Relaxed structures: Fm-3m Al(111) on Cmc21 Zn2PN3(100)

4 cells of Al(111) on 1 of Zn2PN3(100), with [1-21] along [001]; the film is strained by +1.0% and −3.3% in the plane and +1.2% along its normal. The learned potential PET-MAD placed the film on the substrate, for up to three pairs of terminations. DFT then relaxed up to 6 Å on each side of the interface, with the rest of the substrate held and the rest of the film rigid, and the same atoms of each slab alone.

The interface (Al24N24P8Zn16), relaxed in r2SCAN+rVV10:
72
Lattice="4.9199 0 0 0 5.4378 0 0 0 44.8" pbc="T T F"
N 1.987 1.644 6.926
N 4.447 3.795 6.927
Zn 0.092 1.952 7.013
Zn 2.554 3.486 7.015
N 4.109 0.652 8.296
P 2.394 0.882 8.277
P 4.854 4.558 8.277
N 1.65 4.788 8.297
N 1.997 1.648 9.655
N 4.457 3.79 9.654
Zn 0.005 1.855 9.878
Zn 2.465 3.583 9.878
Zn 2.457 0.866 11.427
Zn 4.915 4.571 11.428
N 4.45 1.066 11.632
N 1.99 4.371 11.632
P 4.857 1.851 12.976
N 1.639 2.075 12.976
N 4.099 3.363 12.976
P 2.397 3.587 12.976
N 4.45 1.066 14.319
N 1.99 4.371 14.319
Zn 2.459 0.866 14.509
Zn 4.919 4.572 14.509
Zn 4.919 1.853 16.096
Zn 2.459 3.584 16.096
N 1.99 1.653 16.286
N 4.45 3.785 16.286
N 4.099 0.644 17.63
P 2.397 0.868 17.63
P 4.857 4.57 17.63
N 1.639 4.794 17.63
N 1.989 1.655 18.977
N 4.449 3.783 18.977
Zn 0 1.853 19.162
Zn 2.46 3.585 19.162
Zn 2.463 0.863 20.749
Zn 0.003 4.575 20.749
N 4.45 1.063 20.938
N 1.99 4.374 20.938
P 4.866 1.861 22.271
N 1.654 2.058 22.268
N 4.114 3.379 22.267
P 2.406 3.577 22.271
N 4.456 1.104 23.639
N 1.996 4.333 23.639
Zn 2.408 0.896 23.898
Zn 4.869 4.541 23.898
Al 4.629 1.843 25.457
Al 2.171 3.595 25.458
Al 2.12 0.852 26.419
Al 4.582 4.587 26.42
Al 3.703 0.694 28.647
Al 1.166 2.087 28.579
Al 3.626 3.367 28.585
Al 1.242 4.76 28.649
Al 0.396 0.688 30.97
Al 2.856 2.047 30.97
Al 0.396 3.407 30.97
Al 2.856 4.766 30.97
Al 2.036 0.688 33.294
Al 4.496 2.047 33.294
Al 2.036 3.407 33.294
Al 4.496 4.766 33.294
Al 3.649 0.682 35.61
Al 1.189 2.042 35.61
Al 3.649 3.401 35.61
Al 1.189 4.761 35.61
Al 0.349 0.675 37.946
Al 2.809 2.034 37.946
Al 0.349 3.394 37.946
Al 2.809 4.753 37.946

The strained slab of Fm-3m Al(111) alone (Al24), relaxed in r2SCAN+rVV10:
24
Lattice="4.9199 0 0 0 5.4378 0 0 0 25.6" pbc="T T F"
Al 2.153 0.69 6.985
Al 4.612 2.05 6.986
Al 2.153 3.409 6.986
Al 4.613 4.769 6.986
Al 3.779 0.688 9.323
Al 1.317 2.046 9.322
Al 3.777 3.406 9.322
Al 1.316 4.765 9.323
Al 0.463 0.69 11.638
Al 2.923 2.05 11.638
Al 0.463 3.409 11.638
Al 2.923 4.769 11.638
Al 2.103 0.69 13.962
Al 4.563 2.05 13.962
Al 2.103 3.409 13.962
Al 4.563 4.769 13.962
Al 3.716 0.685 16.278
Al 1.256 2.045 16.278
Al 3.716 3.404 16.278
Al 1.256 4.763 16.278
Al 0.416 0.678 18.615
Al 2.876 2.037 18.615
Al 0.416 3.397 18.615
Al 2.876 4.756 18.615
